Relaxed structures from a DFT study of Zr on Hf's site next to interstitial N in HfO2 (P21/c); at a 3-fold site of O

They can include metastable forms, forms that only their symmetry keeps from distorting, and reference structures, such as a clean host or a free molecule. Many lattices were held, and may come from another functional. Learned potentials proposed many of the starting structures, and made any amorphous part.

A supercell with the defect (31 Hf, 1 N, 64 O and 1 Zr atoms, charge -1), relaxed in HSE06:
97
Lattice="1.7293 0 -10.4475 9.3624 0 5.2101 -5.1136 -10.3633 0.0068" pbc="T T T"
O -1.307 -8.669 -9.644
Hf 0.405 -2.375 -9.375
Hf -2.482 -10.155 -8.911
O -0.785 -6.081 -8.633
O 4.339 -0.895 -8.629
O 1.071 -3.835 -7.969
O 1.064 -9.026 -7.946
O 1.523 -6.505 -7.706
O 1.54 -1.33 -7.716
O -1.73 -9.478 -7.04
O 3.363 -4.307 -7.03
Hf -0.048 -5.376 -6.762
Hf 5.093 -0.228 -6.758
Hf 5.074 -5.395 -6.743
Hf 7.325 -2.823 -6.356
Hf 2.176 -7.985 -6.295
Hf 2.201 -2.797 -6.302
O -1.233 -6.86 -5.996
O 3.889 -6.899 -6.016
O 3.918 -1.707 -6.01
O 0.698 -3.923 -5.357
O 0.626 -9.118 -5.338
O 5.742 -9.103 -5.343
O 5.745 -3.92 -5.343
O 1.083 -6.445 -5.093
O 6.204 -6.448 -5.123
O 6.237 -1.264 -5.126
O 1.113 -1.24 -5.11
O 8.067 -3.457 -4.491
O -2.168 -8.684 -4.447
O 2.93 -8.649 -4.412
O 2.959 -3.464 -4.416
Hf -0.475 -7.557 -4.124
Hf 4.65 -7.556 -4.139
Hf 4.671 -2.377 -4.127
Hf -3.36 -10.156 -3.697
Hf 1.757 -10.163 -3.695
Hf 1.761 -4.959 -3.709
Hf 6.879 -4.941 -3.732
O 3.466 -6.064 -3.422
O 3.47 -0.883 -3.41
O 8.597 -0.876 -3.426
O -1.697 -6.19 -3.294
O 0.199 -9.036 -2.73
O 5.31 -9.036 -2.729
O 0.167 -3.879 -2.733
O 5.291 -3.878 -2.738
O 0.678 -6.523 -2.492
O 5.784 -6.522 -2.506
O 0.663 -1.358 -2.496
O 5.785 -1.343 -2.509
O 7.689 -4.232 -1.995
O -2.613 -9.491 -1.81
O 2.499 -9.512 -1.796
O 2.491 -4.315 -1.821
Hf -0.893 -5.434 -1.502
Hf 4.223 -5.399 -1.538
Hf 4.218 -0.216 -1.536
Hf 9.344 -0.225 -1.527
Hf 1.331 -7.99 -1.091
Hf 6.438 -7.989 -1.092
Hf 1.328 -2.814 -1.086
Zr 6.467 -2.826 -1.01
O -2.076 -6.918 -0.753
O 3.04 -6.899 -0.807
O 3.03 -1.721 -0.805
O 8.191 -1.748 -0.802
O -0.237 -9.072 -0.124
O 4.866 -9.101 -0.124
O 4.82 -3.954 -0.119
O -0.232 -3.923 -0.116
O 5.343 -6.451 0.112
O 0.236 -6.428 0.124
O 0.237 -1.253 0.118
O 5.288 -1.169 0.081
O 7.5 -4.104 0.415
O 2.049 -8.597 0.807
O 2.076 -3.46 0.8
Hf -1.324 -7.56 1.099
Hf 3.785 -7.546 1.081
N 6.843 -2.998 1.146
Hf 3.821 -2.383 1.072
Hf 8.855 -2.39 1.104
Hf 0.905 -10.125 1.518
Hf 0.899 -4.951 1.527
Hf 5.989 -4.983 1.572
O 2.605 -6.051 1.817
O 7.816 -0.703 1.756
O 4.463 -9.01 2.495
O 4.396 -3.857 2.524
O 4.899 -6.515 2.728
O 4.935 -1.326 2.703
O 1.627 -9.485 3.43
O 6.72 -4.405 3.475
Hf 8.47 -0.196 3.674
Hf 5.58 -7.991 4.137
O 7.315 -1.73 4.362

A supercell with the defect (31 Hf, 1 N, 64 O and 1 Zr atoms, charge -1), relaxed in PBEsol:
97
Lattice="1.7293 0 -10.4475 9.3624 0 5.2101 -5.1136 -10.3633 0.0068" pbc="T T T"
O -1.314 -8.651 -9.627
Hf 0.412 -2.369 -9.374
Hf -2.487 -10.151 -8.911
O -0.774 -6.063 -8.652
O 4.348 -0.88 -8.646
O 1.063 -3.831 -7.958
O 1.056 -9.025 -7.937
O 1.536 -6.509 -7.718
O 1.548 -1.333 -7.726
O -1.737 -9.493 -7.025
O 3.354 -4.324 -7.014
Hf -0.038 -5.382 -6.764
Hf 5.099 -0.232 -6.759
Hf 5.079 -5.4 -6.74
Hf 7.321 -2.825 -6.358
Hf 2.172 -7.991 -6.297
Hf 2.194 -2.801 -6.303
O -1.226 -6.872 -6.011
O 3.899 -6.918 -6.033
O 3.925 -1.724 -6.026
O 0.615 -9.121 -5.329
O 5.733 -9.106 -5.332
O 0.684 -3.925 -5.347
O 5.735 -3.921 -5.335
O 1.094 -6.441 -5.106
O 6.215 -6.445 -5.13
O 6.247 -1.262 -5.137
O 1.118 -1.242 -5.119
O 8.058 -3.44 -4.474
O -2.177 -8.67 -4.431
O 2.923 -8.635 -4.398
O 2.95 -3.448 -4.4
Hf -0.469 -7.553 -4.126
Hf 4.657 -7.554 -4.138
Hf 4.677 -2.373 -4.128
Hf -3.37 -10.153 -3.697
Hf 1.75 -10.159 -3.697
Hf 1.755 -4.955 -3.709
Hf 6.874 -4.937 -3.731
O 3.475 -6.049 -3.438
O 3.476 -0.868 -3.428
O 8.602 -0.862 -3.438
O -1.69 -6.174 -3.31
O 0.188 -9.033 -2.722
O 5.3 -9.034 -2.718
O 0.158 -3.876 -2.721
O 5.283 -3.873 -2.726
O 0.689 -6.526 -2.504
O 5.796 -6.524 -2.516
O 0.672 -1.361 -2.506
O 5.795 -1.344 -2.52
O 7.681 -4.249 -1.975
O -2.625 -9.509 -1.794
O 2.49 -9.527 -1.783
O 2.484 -4.333 -1.805
Hf -0.885 -5.436 -1.503
Hf 4.23 -5.405 -1.538
Hf 4.222 -0.218 -1.539
Hf 9.347 -0.23 -1.526
Hf 1.324 -7.994 -1.093
Hf 6.432 -7.995 -1.092
Hf 1.323 -2.819 -1.087
Zr 6.456 -2.828 -1.012
O -2.065 -6.936 -0.772
O 3.05 -6.917 -0.824
O 8.19 -1.76 -0.814
O 3.042 -1.739 -0.823
O -0.247 -9.075 -0.116
O 4.856 -9.105 -0.113
O 4.812 -3.962 -0.108
O -0.242 -3.926 -0.106
O 0.25 -6.426 0.113
O 5.354 -6.449 0.103
O 0.25 -1.251 0.108
O 5.298 -1.165 0.069
O 7.5 -4.084 0.431
O 2.04 -8.58 0.821
O 2.07 -3.444 0.815
Hf -1.315 -7.556 1.098
Hf 3.791 -7.543 1.082
Hf 3.832 -2.379 1.072
Hf 8.855 -2.389 1.103
N 6.824 -2.976 1.166
Hf 0.902 -10.122 1.517
Hf 0.895 -4.946 1.526
Hf 5.978 -4.981 1.575
O 7.828 -0.685 1.741
O 2.615 -6.034 1.801
O 4.452 -9.005 2.505
O 4.385 -3.854 2.533
O 4.909 -6.517 2.72
O 4.946 -1.326 2.694
O 1.62 -9.503 3.443
O 6.714 -4.419 3.49
Hf 8.478 -0.201 3.676
Hf 5.574 -7.995 4.138
O 7.323 -1.743 4.352

A supercell with the defect (31 Hf, 1 N, 64 O and 1 Zr atoms, charge -1), relaxed in RPBE:
97
Lattice="1.7293 0 -10.4475 9.3624 0 5.2101 -5.1136 -10.3633 0.0068" pbc="T T T"
O -1.34 -8.615 -9.588
Hf 0.414 -2.372 -9.377
Hf -2.491 -10.154 -8.91
O -0.748 -6.028 -8.689
O 4.368 -0.845 -8.681
O 1.051 -3.825 -7.952
O 1.043 -9.023 -7.929
O 1.552 -6.512 -7.725
O 1.562 -1.333 -7.733
O -1.758 -9.52 -6.994
O 3.328 -4.36 -6.978
Hf -0.034 -5.373 -6.769
Hf 5.1 -0.226 -6.76
Hf 5.078 -5.397 -6.74
Hf 7.321 -2.818 -6.359
Hf 2.171 -7.988 -6.297
Hf 2.195 -2.794 -6.302
O 3.924 -6.956 -6.07
O 3.95 -1.756 -6.061
O -1.211 -6.889 -6.039
O 0.599 -9.122 -5.323
O 5.716 -9.112 -5.323
O 0.676 -3.923 -5.342
O 5.718 -3.924 -5.327
O 1.108 -6.436 -5.115
O 6.228 -6.443 -5.136
O 6.265 -1.257 -5.146
O 1.133 -1.239 -5.128
O -2.195 -8.645 -4.403
O 2.898 -8.601 -4.363
O 2.927 -3.411 -4.363
O 8.037 -3.405 -4.449
Hf -0.466 -7.556 -4.128
Hf 4.658 -7.558 -4.138
Hf 4.681 -2.377 -4.127
Hf -3.371 -10.158 -3.695
Hf 1.748 -10.164 -3.695
Hf 1.755 -4.958 -3.708
Hf 6.873 -4.939 -3.734
O 3.501 -6.013 -3.475
O 3.502 -0.833 -3.463
O 8.625 -0.829 -3.471
O -1.686 -6.168 -3.319
O 0.173 -9.029 -2.714
O 5.282 -9.028 -2.709
O 0.143 -3.877 -2.715
O 5.27 -3.866 -2.713
O 0.704 -6.528 -2.514
O 5.814 -6.522 -2.523
O 0.688 -1.367 -2.516
O 5.813 -1.35 -2.525
O 7.669 -4.259 -1.966
O -2.65 -9.546 -1.757
O 2.46 -4.369 -1.769
O 2.465 -9.559 -1.747
Hf -0.886 -5.433 -1.502
Hf 4.231 -5.402 -1.538
Hf 4.223 -0.214 -1.542
Hf 9.344 -0.224 -1.525
Hf 1.321 -7.989 -1.092
Hf 6.429 -7.989 -1.089
Hf 1.321 -2.816 -1.087
Zr 6.454 -2.828 -1.007
O 3.075 -6.955 -0.86
O 3.065 -1.775 -0.86
O -2.041 -6.973 -0.799
O 8.203 -1.784 -0.839
O -0.261 -9.082 -0.108
O 4.84 -9.108 -0.104
O 4.8 -3.965 -0.098
O -0.257 -3.929 -0.099
O 0.265 -6.423 0.104
O 5.366 -6.446 0.099
O 0.265 -1.247 0.097
O 5.313 -1.165 0.06
O 7.502 -4.093 0.435
O 2.046 -3.408 0.85
O 2.012 -8.542 0.86
Hf -1.313 -7.561 1.099
Hf 3.79 -7.549 1.082
Hf 3.829 -2.381 1.07
Hf 8.857 -2.394 1.099
N 6.821 -2.972 1.193
Hf 0.903 -10.13 1.516
Hf 0.893 -4.95 1.527
Hf 5.974 -4.985 1.58
O 7.852 -0.656 1.702
O 2.64 -5.997 1.764
O 4.439 -9.003 2.514
O 4.369 -3.848 2.54
O 4.916 -6.525 2.717
O 4.957 -1.326 2.685
O 1.598 -9.543 3.477
O 6.687 -4.451 3.529
Hf 8.481 -0.198 3.672
Hf 5.572 -7.991 4.142
O 7.35 -1.777 4.313

A supercell with the defect (31 Hf, 1 N, 64 O and 1 Zr atoms, charge -1), relaxed in r2SCAN:
97
Lattice="1.7293 0 -10.4475 9.3624 0 5.2101 -5.1136 -10.3633 0.0068" pbc="T T T"
O -1.318 -8.652 -9.626
Hf 0.409 -2.375 -9.375
Hf -2.487 -10.155 -8.911
O -0.773 -6.064 -8.652
O 4.348 -0.879 -8.646
O 1.062 -3.832 -7.961
O 1.055 -9.025 -7.939
O 1.535 -6.507 -7.714
O 1.549 -1.331 -7.724
O -1.739 -9.491 -7.025
O 3.353 -4.323 -7.014
Hf -0.042 -5.375 -6.763
Hf 5.098 -0.226 -6.759
Hf 5.077 -5.395 -6.742
Hf 7.322 -2.821 -6.358
Hf 2.173 -7.985 -6.297
Hf 2.198 -2.795 -6.303
O -1.226 -6.868 -6.01
O 3.9 -6.916 -6.034
O 3.928 -1.722 -6.028
O 0.615 -9.119 -5.331
O 5.731 -9.105 -5.334
O 0.688 -3.922 -5.35
O 5.735 -3.921 -5.337
O 1.093 -6.442 -5.102
O 6.214 -6.446 -5.129
O 6.249 -1.262 -5.136
O 1.122 -1.241 -5.118
O 8.057 -3.44 -4.475
O -2.177 -8.672 -4.432
O 2.921 -8.634 -4.396
O 2.949 -3.448 -4.399
Hf -0.471 -7.558 -4.125
Hf 4.655 -7.558 -4.139
Hf 4.675 -2.377 -4.128
Hf -3.366 -10.157 -3.696
Hf 1.753 -10.163 -3.696
Hf 1.758 -4.959 -3.709
Hf 6.875 -4.942 -3.734
O 3.477 -6.049 -3.438
O 3.479 -0.868 -3.428
O 8.605 -0.861 -3.441
O -1.693 -6.184 -3.303
O 0.188 -9.034 -2.723
O 5.299 -9.033 -2.72
O 0.158 -3.879 -2.724
O 5.281 -3.876 -2.731
O 0.689 -6.525 -2.501
O 5.796 -6.522 -2.514
O 0.673 -1.361 -2.505
O 5.795 -1.343 -2.519
O 7.682 -4.245 -1.984
O -2.625 -9.508 -1.793
O 2.488 -9.527 -1.78
O 2.481 -4.332 -1.804
Hf -0.888 -5.434 -1.501
Hf 4.227 -5.4 -1.537
Hf 4.22 -0.214 -1.538
Hf 9.346 -0.224 -1.527
Hf 1.326 -7.989 -1.092
Hf 6.433 -7.989 -1.091
Hf 1.324 -2.815 -1.087
Zr 6.462 -2.826 -1.012
O -2.065 -6.935 -0.769
O 3.052 -6.917 -0.825
O 8.198 -1.76 -0.815
O 3.041 -1.738 -0.824
O -0.248 -9.073 -0.118
O 4.855 -9.103 -0.115
O 4.81 -3.96 -0.109
O -0.243 -3.925 -0.108
O 5.353 -6.45 0.106
O 0.248 -6.427 0.116
O 0.249 -1.252 0.109
O 5.295 -1.165 0.074
O 7.504 -4.103 0.425
O 2.038 -8.579 0.824
O 2.065 -3.443 0.817
Hf -1.319 -7.56 1.099
Hf 3.789 -7.548 1.082
Hf 3.824 -2.382 1.072
Hf 8.858 -2.394 1.102
N 6.833 -2.983 1.168
Hf 0.903 -10.126 1.517
Hf 0.895 -4.951 1.527
Hf 5.984 -4.986 1.575
O 7.828 -0.687 1.738
O 2.616 -6.034 1.799
O 4.452 -9.008 2.503
O 4.387 -3.854 2.53
O 4.907 -6.518 2.723
O 4.944 -1.325 2.695
O 1.618 -9.503 3.445
O 6.71 -4.421 3.492
Hf 8.475 -0.196 3.674
Hf 5.575 -7.99 4.139
O 7.326 -1.745 4.346
